Relaxed surfaces of CsNaUS3 (Cmcm)

Miller indices refer to the conventional cell with roughly a = 4.2 Å, b = 15.2 Å, c = 10.8 Å. A slab's termination, or an adsorbate's site, needn't be the most stable one. Unless it was free, the lattice is the bulk crystal's, which may come from another functional.

A (010) slab (8 Cs, 8 Na, 24 S and 8 U atoms), relaxed in r2SCAN+rVV10:
48
Lattice="8.4273 0 0 0 10.9405 0 0 0 30.6067" pbc="T T F"
Cs 0.02 8.205 8.412
Cs 4.233 8.205 8.412
S 0.007 0.154 9.884
S 4.22 0.154 9.884
S 0.007 5.317 9.884
S 4.22 5.317 9.884
Na 4.202 2.735 10.191
Na 8.416 2.735 10.191
S 2.125 8.205 11.054
S 6.339 8.205 11.054
U 2.115 0.014 11.618
U 6.328 0.014 11.618
U 2.115 5.457 11.618
U 6.328 5.457 11.618
S 2.096 2.735 11.988
S 6.31 2.735 11.988
Na 0.019 8.205 12.597
Na 4.233 8.205 12.597
S 0.004 5.729 13.363
S 4.217 5.729 13.363
S 0.004 10.682 13.363
S 4.217 10.682 13.363
Cs 4.19 2.735 14.93
Cs 8.404 2.735 14.93
Cs 2.13 8.205 15.677
Cs 6.344 8.205 15.677
S 2.103 0.258 17.243
S 6.317 0.258 17.243
S 2.103 5.212 17.243
S 6.317 5.212 17.243
Na 2.087 2.735 18.01
Na 6.301 2.735 18.01
S 0.011 8.205 18.619
S 4.224 8.205 18.619
U 4.206 5.484 18.989
U 8.419 5.484 18.989
U 4.206 10.927 18.989
U 8.419 10.927 18.989
S 4.195 2.735 19.552
S 8.409 2.735 19.552
Na 2.118 8.205 20.415
Na 6.332 8.205 20.415
S 2.1 5.624 20.722
S 6.314 5.624 20.722
S 2.1 10.787 20.722
S 6.314 10.787 20.722
Cs 2.087 2.735 22.194
Cs 6.301 2.735 22.194

A (012) slab (20 Cs, 20 Na, 60 S and 20 U atoms), relaxed in r2SCAN+rVV10 with the first 40 atoms held:
120
Lattice="8.4273 0 0 0 31.6021 0 0 0 29.0032" pbc="T T F"
Na 2.107 15.887 12.253
Na 6.32 15.887 12.253
S 0 22.929 12.28
S 4.214 22.929 12.28
S 0 7.317 12.79
S 4.214 7.317 12.79
Cs 2.107 29.352 13.115
Cs 6.32 29.352 13.115
Cs 0 12.991 13.322
Cs 4.214 12.991 13.322
S 2.107 3.425 13.647
S 6.32 3.425 13.647
S 2.107 19.414 14.157
S 6.32 19.414 14.157
Na 0 26.456 14.184
Na 4.214 26.456 14.184
S 2.107 10.357 14.294
S 6.32 10.357 14.294
U 0 1.894 14.502
U 4.214 1.894 14.502
U 0 17.695 14.502
U 4.214 17.695 14.502
S 2.107 25.032 14.709
S 6.32 25.032 14.709
Na 0 8.933 14.819
Na 4.214 8.933 14.819
S 2.107 15.976 14.846
S 6.32 15.976 14.846
S 2.107 0.363 15.356
S 6.32 0.363 15.356
Cs 0 22.399 15.681
Cs 4.214 22.399 15.681
Cs 2.107 6.037 15.888
Cs 6.32 6.037 15.888
S 0 28.073 16.213
S 4.214 28.073 16.213
S 0 12.46 16.723
S 4.214 12.46 16.723
Na 2.107 19.503 16.75
Na 6.32 19.503 16.75
S 2.105 17.729 8.443
S 6.319 17.729 8.443
Cs 4.199 27.085 8.443
Cs 8.412 27.085 8.443
S 2.102 1.694 8.924
S 6.316 1.694 8.924
Na 0 8.889 8.859
Na 4.213 8.889 8.859
U 4.212 16.325 9.331
U 8.425 16.325 9.331
S 2.092 24.475 9.276
S 6.305 24.475 9.276
S 2.101 29.9 9.296
S 6.315 29.9 9.296
U 4.209 0.012 9.433
U 8.423 0.012 9.433
Na 4.199 23.017 9.424
Na 8.413 23.017 9.424
S 2.107 7.503 9.685
S 6.32 7.503 9.685
S 2.105 14.683 9.867
S 6.318 14.683 9.867
Cs 0 4.904 10.463
Cs 4.214 4.904 10.463
Cs 2.097 20.167 11.005
Cs 6.311 20.167 11.005
S 4.213 10.348 11.135
S 8.426 10.348 11.135
Na 2.105 1.889 11.549
Na 6.319 1.889 11.549
S 4.212 17.447 11.729
S 8.426 17.447 11.729
S 4.197 26.484 11.65
S 8.411 26.484 11.65
U 2.106 8.858 11.916
U 6.319 8.858 11.916
U 2.106 24.699 11.917
U 6.32 24.699 11.917
S 4.212 0.371 12.065
S 8.425 0.371 12.065
S 0.002 3.417 16.938
S 4.216 3.417 16.938
U 2.107 10.691 17.086
U 6.321 10.691 17.086
U 2.108 26.532 17.087
U 6.322 26.532 17.087
S 0.001 17.943 17.274
S 4.215 17.943 17.274
S 0.017 8.906 17.353
S 4.23 8.906 17.353
Na 2.109 1.898 17.455
Na 6.322 1.898 17.455
S 0.001 25.041 17.868
S 4.215 25.041 17.868
Cs 2.117 15.223 17.998
Cs 6.33 15.223 17.998
Cs 0 30.486 18.54
Cs 4.214 30.486 18.54
S 2.109 20.707 19.136
S 6.322 20.707 19.136
S 2.107 27.887 19.319
S 6.321 27.887 19.319
U 0.005 3.775 19.57
U 4.218 3.775 19.57
Na 0.014 12.373 19.579
Na 4.228 12.373 19.579
S 2.112 5.49 19.707
S 6.326 5.49 19.707
S 2.122 10.915 19.728
S 6.336 10.915 19.728
U 0.002 19.064 19.673
U 4.215 19.064 19.673
S 2.112 2.093 20.08
S 6.325 2.093 20.08
Na 0 26.5 20.144
Na 4.214 26.5 20.144
Cs 0.015 8.305 20.56
Cs 4.229 8.305 20.56
S 2.109 17.661 20.56
S 6.322 17.661 20.56

A (130) slab (8 Cs, 8 Na, 24 S and 8 U atoms), relaxed in r2SCAN+rVV10:
48
Lattice="9.7409 0 0 0 10.9405 0 0 0 28.0136" pbc="T T F"
Na 6.2 8.205 7.64
Cs 2.439 8.205 8.683
S 8.629 8.205 8.68
S 5.649 5.902 8.869
S 5.649 10.509 8.869
S 7.763 2.735 9.283
Cs 4.301 2.735 9.386
U 8.105 5.499 9.41
U 8.105 10.912 9.41
S 1.059 0.182 9.713
S 1.059 5.289 9.713
Na 0.58 2.735 9.961
Na 8.945 8.205 11.297
Cs 5.211 8.205 11.772
S 8.206 5.803 12.04
S 8.206 10.608 12.04
S 1.663 8.205 12.101
U 1.194 0 12.437
U 1.194 5.47 12.437
S 0.726 2.735 12.66
S 3.882 0.259 12.871
S 3.882 5.211 12.871
Cs 6.932 2.735 12.951
Na 3.259 2.735 13.311
Na 1.869 8.205 14.702
S 1.244 5.731 15.144
Cs 7.935 8.205 15.063
S 1.244 10.68 15.144
S 4.4 8.205 15.355
U 3.932 0 15.577
U 3.932 5.47 15.577
S 3.462 2.735 15.912
S 6.661 0.333 15.974
S 6.661 5.137 15.974
Cs 9.657 2.735 16.242
Na 5.92 2.735 16.717
Na 4.545 8.205 18.055
S 4.067 5.651 18.301
S 4.067 10.759 18.301
U 6.762 0.029 18.604
U 6.762 5.442 18.604
Cs 0.825 8.205 18.627
S 7.104 8.205 18.731
S 9.218 0.431 19.145
S 9.218 5.039 19.145
Cs 2.687 2.735 19.331
S 6.239 2.735 19.334
Na 8.667 2.735 20.374

A (152) slab (12 Cs, 12 Na, 36 S and 12 U atoms), relaxed in r2SCAN+rVV10:
72
Lattice="12.8804 0 0 -5.9882 11.9671 0 0 0 28.8362" pbc="T T F"
Na 1.452 3.261 7.906
S -4.682 10.262 8.166
S 4.024 3.591 8.323
Cs -0.222 9.08 8.509
Na 5.76 8.876 8.61
S 10.512 0.054 8.699
S 0.808 5.777 8.695
Cs 7.257 3.421 9.095
U 3.529 5.925 9.254
S 3.123 8.722 9.434
S 6.01 6.406 9.64
U 6.942 11.856 9.577
Na 10.649 2.405 9.99
S 0.509 2.37 10.366
S 10.162 4.849 10.799
Cs -3.891 8.067 10.824
S 0.685 11.341 10.929
U 3.409 10.92 11.014
U -0.017 5.053 11.122
Cs 3.864 2.02 11.441
S 6.053 10.299 11.412
S 2.657 5.203 11.699
S -0.436 7.745 11.737
Na 2.155 7.764 11.679
S 9.839 1.364 12.359
Na 7.245 1.344 12.546
S 6.712 3.862 13.025
Cs 5.673 7.172 13.075
S -2.76 10.341 13.228
U 9.433 4.008 13.285
S 2.652 9.681 13.337
U -0.042 10.034 13.266
S -0.735 4.182 13.616
Cs 0.223 0.883 13.715
Na -1.187 6.711 14.004
S 9.101 6.676 14.053
Na 3.727 0.343 14.832
S 6.321 0.385 14.776
Cs 2.32 6.172 15.124
S 3.277 2.872 15.224
S 6.783 9.347 15.502
U 5.991 3.049 15.55
S -0.687 8.679 15.608
U -3.405 8.988 15.569
S 8.712 3.198 15.812
Cs 3.762 11.856 15.761
Na 8.182 5.717 16.287
S 5.587 5.695 16.48
S -0.114 1.851 17.142
S -3.01 11.275 17.104
Na -5.6 11.257 17.169
Cs -1.319 5.035 17.394
S 3.383 8.726 17.426
U 2.561 2.001 17.718
U 6.026 8.107 17.826
S 8.747 7.684 17.912
S 5.262 2.206 18.037
Cs 0.448 10.956 18.007
S 2.034 4.684 18.472
Na 4.775 4.652 18.845
S 9.414 0.651 19.199
U 2.492 7.166 19.259
S 6.311 10.303 19.413
U 11.894 1.133 19.587
Cs 8.167 3.638 19.734
S 1.735 1.281 20.146
S 4.909 7.002 20.14
Na 3.673 10.148 20.228
Cs -3.225 9.944 20.332
S -1.481 3.468 20.515
S 1.235 8.761 20.67
Na 1.091 3.797 20.933

A (132) slab (8 Cs, 8 Na, 24 S and 8 U atoms), relaxed in r2SCAN+rVV10:
48
Lattice="9.7409 0 0 4.2728 12.6812 0 0 0 26.7723" pbc="T T F"
S 5.961 0.256 7.914
Cs 9.887 6.157 8.178
S 3.445 5.779 8.292
Na 5.923 5.049 8.423
Na 12.225 11.19 8.75
S 11.385 8.732 9.405
S 9.426 1.457 9.643
S 6.812 7.377 9.584
U 4.058 7.9 9.592
U 6.849 1.477 9.844
Cs 8.267 10.613 9.945
S 4.713 10.54 10.243
S 6.388 3.891 10.856
Cs 2.88 3.809 11.095
Na 9.062 3.547 11.245
S 11.329 12.293 11.586
U 4.271 12.587 11.968
U 6.987 6.396 12.078
S 4.291 6.826 12.054
S 9.661 5.877 12.224
S 2.675 0.001 12.486
Na 5.062 9.285 12.521
Cs 11.022 9.039 12.803
S 7.515 8.877 13.248
S 9.236 2.184 13.509
Cs 5.73 2.021 13.953
Na 1.947 1.772 14.24
S 4.336 11.059 14.274
S 7.092 5.182 14.535
S 2.721 4.231 14.705
U 9.766 4.663 14.68
U 7.013 11.154 14.79
S 9.696 11.448 15.171
Na 7.693 7.513 15.51
Cs 4.132 7.248 15.662
S 10.366 7.169 15.903
S 2.298 0.517 16.518
Cs 8.484 0.445 16.814
U 9.904 9.583 16.913
S 7.327 9.601 17.115
U 2.953 3.157 17.167
S 9.94 3.68 17.174
S 5.367 2.325 17.353
Na 8.799 12.548 18.01
Na 10.827 6.01 18.334
S 3.564 5.28 18.466
Cs 6.864 4.905 18.57
S 10.79 10.802 18.846

A (151) slab (20 Cs, 20 Na, 60 S and 20 U atoms), relaxed in r2SCAN+rVV10 with the first 34 atoms held:
120
Lattice="14.6486 0 0 -1.9425 19.7067 0 0 0 28.4975" pbc="T T F"
Cs 9.785 4.604 12.827
Cs 1.489 14.457 12.827
S 13.683 3.924 12.925
S 5.388 13.778 12.925
U 1.023 2.043 13.065
U 7.376 11.896 13.065
S 3.012 0.162 13.206
S 9.365 10.015 13.206
Cs 13.263 9.336 13.304
Cs 4.968 19.189 13.304
S 10.004 0.826 13.991
S 1.708 10.68 13.991
S 13.933 0.127 14.136
Na 12.256 2.11 14.108
S 5.637 9.981 14.136
Na 3.96 11.963 14.108
U 3.291 8.457 14.249
U 9.644 18.31 14.249
Na 2.621 4.951 14.39
S 0.944 6.933 14.361
Na 8.974 14.804 14.39
S 7.297 16.786 14.361
S 4.873 6.234 14.507
S 11.226 16.087 14.507
Cs 7.967 7.578 15.194
Cs -0.329 17.431 15.194
S 11.865 6.899 15.292
S 3.57 16.752 15.292
U 13.854 5.017 15.432
U 5.558 14.871 15.432
S 1.194 3.136 15.573
S 7.547 12.989 15.573
Cs 5.092 2.456 15.671
Cs 11.445 12.31 15.671
S 13.164 5.937 7.976
S 9.409 7.77 8.163
Cs 2.128 3.469 8.596
Cs 8.969 13.053 8.566
Na 12.682 8.649 8.75
Na 7.364 6.122 8.835
U 10.869 5.783 8.901
Na 4.065 18.556 8.882
S 9.132 3.791 9.244
S 5.281 4.565 9.313
Na -0.009 15.646 9.315
S 4.462 0.962 9.429
S 1.011 13.276 9.417
S 11.959 14.48 9.386
S 11.043 10.688 9.645
U 6.821 2.413 9.751
S 8.079 0.185 9.898
U 13.432 12.195 9.957
S -0.064 9.907 10.154
Cs 3.106 10.949 10.294
Cs 11.238 1.18 10.411
S 2.571 17.019 10.424
S 0.83 1.014 10.539
S 7.275 10.831 10.532
U 9.271 8.937 10.684
U 0.862 18.864 10.8
Cs 0.351 6.491 10.961
Cs 6.684 16.281 11.031
S 11.317 7.135 11.055
S 7.475 6.914 11.51
S 3.543 7.67 11.635
S -0.859 16.912 11.565
S 9.805 17.566 11.647
Na 12.058 18.862 11.631
Na 5.826 8.97 11.658
Na 4.346 1.976 11.894
U 5.115 5.492 11.88
U 11.497 15.333 11.865
S 2.732 3.98 12.001
Na 10.76 11.843 11.997
S 9.087 13.832 11.957
S 6.634 3.181 12.275
S 12.994 13.117 12.454
S -0.06 13.65 16.044
S 8.243 3.879 16.222
S 12.145 3.08 16.496
S 3.848 12.935 16.541
Na 2.174 14.924 16.501
U 9.762 1.568 16.618
Na 10.531 5.084 16.603
U 1.438 11.434 16.633
Na 7.109 17.797 16.839
Na 0.876 7.905 16.866
S 3.129 9.201 16.851
S -0.856 9.855 16.933
S 9.391 19.098 16.862
S 7.402 0.146 16.987
S 1.618 19.631 17.443
Cs 14.526 0.569 17.537
Cs 6.25 10.486 17.466
U 12.073 7.904 17.697
U 3.663 17.83 17.813
S 14.048 6.047 17.958
S 5.659 15.936 17.965
Cs 3.64 5.879 18.085
S 10.364 9.748 18.074
Cs 9.828 15.818 18.207
S -1.651 16.861 18.343
U -0.498 14.572 18.54
S 6.798 6.875 18.6
U 8.056 4.648 18.746
S 1.891 16.079 18.852
S 10.416 6.098 19.069
S 0.975 12.287 19.112
S 11.924 13.492 19.082
S 9.596 2.495 19.184
Na 12.943 11.122 19.182
S 5.745 3.27 19.254
U 4.009 1.277 19.596
Na 8.87 8.211 19.616
Na 7.513 0.938 19.663
Na 0.253 18.118 19.749
Cs 12.749 3.592 19.902
Cs 3.965 13.715 19.931
S 3.525 18.996 20.334
S 1.714 1.123 20.522

A (131) slab (16 Cs, 16 Na, 48 S and 16 U atoms), relaxed in r2SCAN+rVV10 with the first 36 atoms held:
96
Lattice="9.7409 0 0 4.2728 22.8013 0 0 0 28.0805" pbc="T T F"
Cs 2.421 5.34 11.848
Cs 9.428 16.741 11.848
Na 7.534 11.037 11.86
Na 4.8 22.438 11.86
S 1.146 2.149 12.046
S 8.153 13.55 12.046
S 8.659 5.279 12.058
S 5.925 16.679 12.058
S 5.517 7.668 12.664
S 12.524 19.069 12.664
U 8.202 7.794 13.201
U 5.468 19.195 13.201
S 10.887 7.92 13.737
S 8.153 19.321 13.737
S 7.745 10.309 14.344
S 5.011 21.71 14.344
S 8.251 2.038 14.356
S 5.517 13.439 14.356
Na 8.871 4.551 14.541
Na 6.137 15.951 14.541
Cs 4.242 10.248 14.553
Cs 11.249 21.648 14.553
U 1.195 1.643 14.739
U 8.202 13.043 14.739
Cs 5.155 4.438 14.925
Na 10.268 10.135 14.937
Cs 12.162 15.839 14.925
Na 7.534 21.536 14.937
S 3.88 1.247 15.123
S 1.652 4.377 15.134
S 10.887 12.648 15.123
S 8.659 15.778 15.134
S 8.251 6.766 15.741
S 5.517 18.167 15.741
U 10.936 6.892 16.277
U 8.202 18.293 16.277
Na 3.615 6.746 7.61
Na 10.622 18.147 7.61
S 4.534 1.31 7.959
S 11.541 12.711 7.959
Cs 1.262 1.456 8.361
Cs 8.269 12.857 8.361
Na 6.806 0.2 8.518
S 2.778 4.416 8.507
Na 4.072 11.6 8.518
S 9.785 15.817 8.507
Cs 9.421 6.164 8.764
S 5.977 6.336 8.825
Cs 6.687 17.564 8.764
S 12.983 17.737 8.825
U 5.207 3.569 8.864
U 12.214 14.969 8.864
S 7.902 2.96 8.998
S 5.168 14.361 8.998
S 3.245 8.894 9.088
S 10.252 20.295 9.088
U 5.527 8.648 10.214
U 12.534 20.049 10.214
S 8.197 8.825 10.638
S 5.463 20.225 10.638
S 5.093 11.241 11.028
S 12.099 22.642 11.028
Cs 11.243 11.081 11.198
Cs 8.509 22.482 11.198
Na 6.19 5.502 11.352
Na 3.455 16.902 11.352
S 5.436 2.994 11.497
S 2.702 14.394 11.497
U 8.154 2.532 11.642
U 5.42 13.933 11.642
S 3.887 7.168 16.735
S 10.893 18.568 16.735
S 1.273 1.065 17.409
S 8.28 12.466 17.409
S 10.52 9.374 17.464
S 7.786 20.775 17.464
U 3.985 0.661 17.653
Na 1.894 3.567 17.714
U 10.992 12.062 17.653
Na 8.9 14.967 17.714
Cs 6.94 9.263 17.823
Cs 4.206 20.664 17.823
S 6.442 0.133 17.915
S 3.708 11.534 17.915
Cs 8.018 3.04 18.153
Cs 5.284 14.441 18.153
S 4.52 3.3 18.392
S 11.527 14.701 18.392
S 1.335 5.913 18.829
S 8.342 17.313 18.829
Na 3.072 9.133 18.949
Na 10.079 20.533 18.949
U 3.95 5.843 18.968
U 10.957 17.244 18.968
S 4.885 7.652 20.335
S 11.892 19.053 20.335

A (112) slab (8 Cs, 8 Na, 24 S and 8 U atoms), relaxed in r2SCAN+rVV10:
48
Lattice="7.7056 0 0 2.3041 13.6163 0 0 0 29.8439" pbc="T T F"
S 6.898 5.692 8.229
Cs 3.474 5.899 8.268
S 1.696 2.978 8.677
S 6.658 10.572 9.154
Na 0.284 0.886 9.303
Na 7.167 7.91 9.657
U 7.838 4.357 10.15
U 8.761 11.106 10.33
Cs 3.661 1.249 10.88
S 3.238 12.438 10.95
S 1.609 8.785 11.326
S 6.982 2.115 11.619
S 2.346 5.115 11.601
S 6.682 6.172 11.921
Cs 4.985 9.568 12.341
S 7.703 12.34 12.386
Na 1.218 3.241 13.088
U 7.685 0.002 13.296
U 8.825 6.783 13.3
Na 8.687 10.204 13.507
Cs 4.95 3.987 14.012
S 2.232 1.17 14.331
S 3.377 7.557 14.641
S 2.957 11.375 14.692
S 8.202 4.652 15.15
S 7.779 8.471 15.197
S 6.624 1.24 15.506
Cs 6.21 12.038 15.829
Na 2.479 5.819 16.33
U 1.171 2.405 16.543
U 2.331 9.243 16.542
Na 2.23 12.785 16.754
S 3.458 3.682 17.454
Cs 6.174 6.458 17.504
S 4.475 9.851 17.919
S 1.875 0.292 18.219
S 8.812 10.909 18.243
S 1.846 7.238 18.509
S 7.921 3.584 18.89
Cs 5.196 1.161 18.966
U 2.399 4.918 19.508
U 3.323 11.668 19.689
Na 3.99 8.116 20.184
Na 0.876 1.524 20.536
S 4.5 5.452 20.687
S 9.468 13.05 21.163
Cs 7.69 10.137 21.59
S 4.264 10.335 21.61

A (011) slab (12 Cs, 12 Na, 36 S and 12 U atoms), relaxed in r2SCAN+rVV10 with the first 24 atoms held:
72
Lattice="8.4273 0 0 4.2136 18.424 0 0 0 29.1756" pbc="T T F"
S 2.107 4.481 12.591
S 6.32 4.481 12.591
S 4.214 14.015 13.029
S 8.427 14.015 13.029
Cs 6.32 17.307 13.661
Cs 10.534 17.307 13.661
U 4.214 3.248 13.838
U 8.427 3.248 13.838
U 6.32 12.46 13.838
U 10.534 12.46 13.838
Cs 2.107 7.614 14.016
Cs 6.32 7.614 14.016
S 4.214 10.905 14.648
S 8.427 10.905 14.648
S 2.107 2.016 15.086
S 6.32 2.016 15.086
Na 4.214 14.823 15.494
Na 8.427 14.823 15.494
S 4.214 5.356 15.683
S 8.427 5.356 15.683
S 6.32 13.602 16.396
S 10.534 13.602 16.396
Na 2.107 4.134 16.584
Na 6.32 4.134 16.584
S 4.211 10.749 7.93
S 8.425 10.749 7.93
S 2.109 1.768 8.63
S 6.323 1.768 8.63
U 6.318 9.71 9.19
U 10.531 9.71 9.19
U 4.215 0.137 9.438
U 8.429 0.137 9.438
Cs 4.214 4.788 9.558
Cs 8.427 4.788 9.558
Cs 4.214 13.893 9.63
Cs 8.428 13.893 9.63
S 6.321 16.858 9.687
S 10.535 16.858 9.687
S 4.21 8.162 10.148
S 8.423 8.162 10.148
Na 2.106 2.273 11.197
Na 6.319 2.273 11.197
S 6.32 11.41 11.195
S 10.534 11.41 11.195
S 4.213 1.02 11.965
S 8.427 1.02 11.965
Na 4.214 10.062 12.079
Na 8.427 10.062 12.079
S 4.215 16.949 16.938
S 8.429 16.949 16.938
S 2.107 8.117 17.646
S 6.321 8.117 17.646
Cs 4.214 11.304 17.929
Cs 8.427 11.304 17.929
U 4.214 6.485 18.343
U 8.428 6.485 18.343
U 6.322 15.734 18.25
U 10.535 15.734 18.25
Cs 4.216 1.574 18.494
Cs 8.429 1.574 18.494
S 2.108 4.908 19.021
S 6.321 4.908 19.021
S 4.214 14.492 19.444
S 8.428 14.492 19.444
S 6.323 17.678 19.976
S 10.536 17.678 19.976
Na 2.108 8.729 20.421
Na 6.322 8.729 20.421
S 4.215 7.353 20.691
S 8.429 7.353 20.691
Na 4.216 16.62 21.154
Na 8.43 16.62 21.154

A (133) slab (20 Cs, 20 Na, 60 S and 20 U atoms), relaxed in r2SCAN+rVV10 with the first 44 atoms held:
120
Lattice="9.7409 0 0 3.0775 29.135 0 0 0 27.9355" pbc="T T F"
S 7.056 12.845 12.161
S 8.595 27.413 12.161
U 9.741 12.325 12.341
U 11.28 26.892 12.341
S 2.685 11.804 12.522
S 4.224 26.372 12.522
S 2.783 4.095 13.006
S 4.322 18.662 13.006
S 2.277 7.897 13.236
S 3.816 22.464 13.236
Na 6.137 0.477 13.39
Cs 8.515 7.752 13.4
Na 7.675 15.044 13.39
Cs 10.054 22.32 13.4
U 5.468 3.983 13.545
U 7.007 18.55 13.545
Cs 2.421 0.213 13.691
Na 4.8 7.488 13.7
Cs 3.96 14.78 13.691
Na 6.338 22.056 13.7
S 8.659 0.069 13.855
S 10.198 14.636 13.855
S 8.153 3.87 14.084
S 9.692 18.438 14.084
S 9.79 10.728 14.569
S 11.329 25.296 14.569
U 2.734 10.208 14.749
U 4.273 24.775 14.749
S 5.419 9.687 14.93
S 6.958 24.255 14.93
S 5.517 1.978 15.414
S 7.056 16.546 15.414
S 5.011 5.78 15.644
S 6.55 20.347 15.644
Cs 1.508 5.635 15.808
Na 10.41 12.927 15.798
Cs 3.047 20.203 15.808
Na 11.948 27.495 15.798
U 8.202 1.866 15.953
U 9.741 16.433 15.953
Na 7.534 5.371 16.108
Cs 6.694 12.663 16.099
Na 9.072 19.939 16.108
Cs 8.233 27.231 16.099
S 9.103 6.87 7.006
S 10.642 21.437 7.006
Na 1.977 6.094 7.224
Na 3.516 20.661 7.224
S 6.334 12.543 8.356
S 7.873 27.111 8.356
Na 8.769 11.718 8.566
Cs 2.993 12.522 8.603
Na 10.308 26.285 8.566
Cs 4.532 27.09 8.603
Cs 6.759 4.692 8.852
Cs 8.298 19.259 8.852
S 3.332 4.729 9.002
S 4.871 19.296 9.002
S 2.45 8.255 9.12
S 3.989 22.822 9.12
U 9.634 7.936 9.182
U 11.173 22.504 9.182
S 9.685 13.782 10.082
U 6.9 14.381 10.055
S 11.223 28.349 10.082
U 8.439 28.949 10.055
S 2.854 0.283 10.312
S 4.393 14.851 10.312
Na 3.437 2.754 10.672
S 9.82 5.921 10.722
S 9.061 10.053 10.71
Na 4.976 17.321 10.672
S 11.359 20.488 10.722
S 10.599 24.621 10.71
Cs 5.554 10.099 10.952
Cs 7.093 24.666 10.952
U 2.82 6.084 11.125
U 4.359 20.652 11.125
Cs 9.523 2.341 11.3
Na 1.916 9.62 11.301
Cs 11.061 16.909 11.3
Na 3.454 24.188 11.301
S 5.966 2.244 11.38
S 7.505 16.812 11.38
S 5.503 6.069 11.676
S 7.042 20.637 11.676
S 1.137 2.053 16.492
S 3.253 12.468 16.456
S 2.676 16.621 16.492
S 4.792 27.036 16.456
S 2.767 8.824 17.017
S 4.306 23.391 17.017
S 8.265 7.564 17.145
S 9.803 22.132 17.145
U 5.503 8.172 17.204
U 7.042 22.739 17.204
S 9.847 14.446 17.887
S 11.386 29.013 17.887
U 2.719 14.546 17.997
U 4.258 29.113 17.997
S 7.853 3.612 18.076
S 9.392 18.179 18.076
Cs 4.273 3.554 18.399
Cs 5.812 18.121 18.399
Cs 9.581 10.249 18.495
S 6.233 10.267 18.487
S 7.772 24.835 18.487
Cs 11.12 24.817 18.495
Na 3.714 10.814 18.631
Na 5.253 25.382 18.631
U 8.186 5.986 19.229
U 9.725 20.554 19.229
Na 0.505 3.079 19.411
S 5.688 6.598 19.405
Na 2.044 17.646 19.411
S 7.227 21.165 19.405
S 0.894 5.745 19.604
S 2.433 20.312 19.603
S 2.128 0.98 20.029
S 3.667 15.547 20.029

A (134) slab (12 Cs, 12 Na, 36 S and 12 U atoms), relaxed in r2SCAN+rVV10 with the first 24 atoms held:
72
Lattice="9.7409 0 0 -1.1953 16.8574 0 0 0 28.092" pbc="T T F"
Na 7.675 6.092 12.352
S 4.322 9.728 12.488
Cs 3.96 5.788 12.611
S 0.457 5.622 12.753
S 0.049 1.652 12.901
U 2.734 1.111 13.006
U 7.007 9.54 13.006
S 5.419 0.57 13.11
S 3.816 13.458 13.258
Cs 0.313 13.292 13.4
S -0.049 9.351 13.523
Na 6.338 12.988 13.659
Na 0.669 3.653 14.433
S 7.056 7.289 14.569
Cs 6.694 3.349 14.692
S 3.191 3.182 14.834
S 1.588 16.07 14.982
U 0 7.1 15.086
U 4.273 15.529 15.086
S 6.958 14.988 15.191
S 6.55 11.018 15.339
Cs 3.047 10.852 15.481
S 2.685 6.912 15.604
Na -0.669 10.548 15.74
S 0.871 13.266 6.963
Na 3.462 12.393 7.077
Cs 8.254 10.879 8.427
S 4.828 10.789 8.648
S -0.164 5.395 8.916
S 4.591 6.035 8.893
Na 1.747 0.978 9.135
U 7.065 5.895 9.156
S 3.985 14.316 9.224
S 8.988 1.625 9.258
Cs 5.612 1.659 9.255
U 1.418 14.028 9.26
Na 4.823 8.511 9.914
S 1.604 11.813 10.502
S 7.416 8.1 10.611
Cs 1.246 8.202 10.553
S 2.716 2.785 10.943
U -0.001 3.481 10.856
U 4.346 11.92 10.901
S 6.991 4.062 11.013
S 0.889 15.914 11.061
Cs 7.138 15.892 11.43
S 7.046 11.837 11.458
Na 3.488 15.432 11.566
Na 3.519 1.208 16.526
S -0.039 4.803 16.634
Cs 9.61 0.748 16.662
S 6.118 0.726 17.031
S 0.016 12.577 17.079
S 4.29 13.855 17.15
U 2.661 4.72 17.191
U 7.008 13.159 17.236
Cs 5.761 8.438 17.539
S -0.409 8.54 17.481
S 5.403 4.826 17.589
Na 2.184 8.129 18.178
U 5.588 2.612 18.832
Cs 1.395 14.982 18.837
S 7.76 15.015 18.834
S 3.022 2.323 18.868
U -0.058 10.745 18.937
Na 5.26 15.662 18.957
S 2.415 10.605 19.2
S 7.171 11.245 19.177
S 2.179 5.851 19.444
Cs 8.494 5.761 19.665
Na 3.545 4.246 21.015
S 6.135 3.375 21.129

A (114) slab (12 Cs, 12 Na, 36 S and 12 U atoms), relaxed in r2SCAN+rVV10:
72
Lattice="7.7056 0 0 -3.0973 19.5585 0 0 0 30.2639" pbc="T T F"
Na 1.161 3.187 7.892
S 3.716 7.946 8.454
S 2.478 18.752 8.779
Cs 4.823 3.678 9.21
S 3.9 14.116 9.441
S 0.234 4.811 9.649
U 2.706 9.868 9.725
U 7.674 0.044 9.78
S 2.107 1.562 9.792
Cs -0.459 14.701 9.874
Na 2.289 6.383 10.027
Na 3.108 16.472 10.185
S 1.328 11.846 10.665
S 4.802 10.874 10.862
Cs 6.061 7.384 11.181
S 6.55 1.797 11.334
S -2.514 17.752 11.484
U 1.092 3.433 11.738
S 1.78 8.349 11.741
U 3.465 13.185 11.723
S 3.351 4.873 12.12
Cs 0.778 18.86 12.215
S 2.381 15.54 12.747
Na 3.608 9.812 12.914
S -1.949 14.326 12.911
Na 7.599 0.195 13.095
S 0.056 5.332 13.372
Cs -0.389 10.676 13.422
S 1.79 1.754 13.847
U 2.362 6.691 13.939
U 4.56 16.45 13.99
S 2.802 11.834 14.263
Cs 5.018 2.625 14.634
S 4.538 8.182 14.687
Na 4.96 13.06 15.011
S -0.878 17.669 15.034
S 3.545 18.681 15.238
Na 0.805 3.731 15.26
S 1.225 8.609 15.585
Cs 0.746 14.166 15.637
S 2.962 4.957 16.009
U 1.205 0.342 16.282
U 3.401 10.1 16.332
S 3.974 15.037 16.425
Cs 6.153 6.115 16.849
S 5.708 11.459 16.899
Na -1.836 16.597 17.177
S 0.008 2.466 17.36
Na 2.156 6.979 17.358
S 3.383 1.251 17.525
Cs 1.888 17.49 18.056
S 2.412 11.918 18.151
U 2.299 3.606 18.549
S 3.984 8.442 18.531
U 4.672 13.359 18.533
S -2.525 18.598 18.788
S -0.786 14.995 18.937
Cs -0.297 9.408 19.09
S 0.962 5.917 19.41
S 4.436 4.945 19.607
Na 2.656 0.319 20.087
Na 3.474 10.408 20.244
Cs 6.223 2.09 20.397
U 3.058 6.924 20.546
S 3.657 15.23 20.479
U -1.91 16.747 20.492
S 5.53 11.981 20.622
S 1.863 2.675 20.831
Cs 0.941 13.113 21.061
S 0.188 17.597 21.493
S 2.047 8.845 21.818
Na 4.604 13.606 22.38
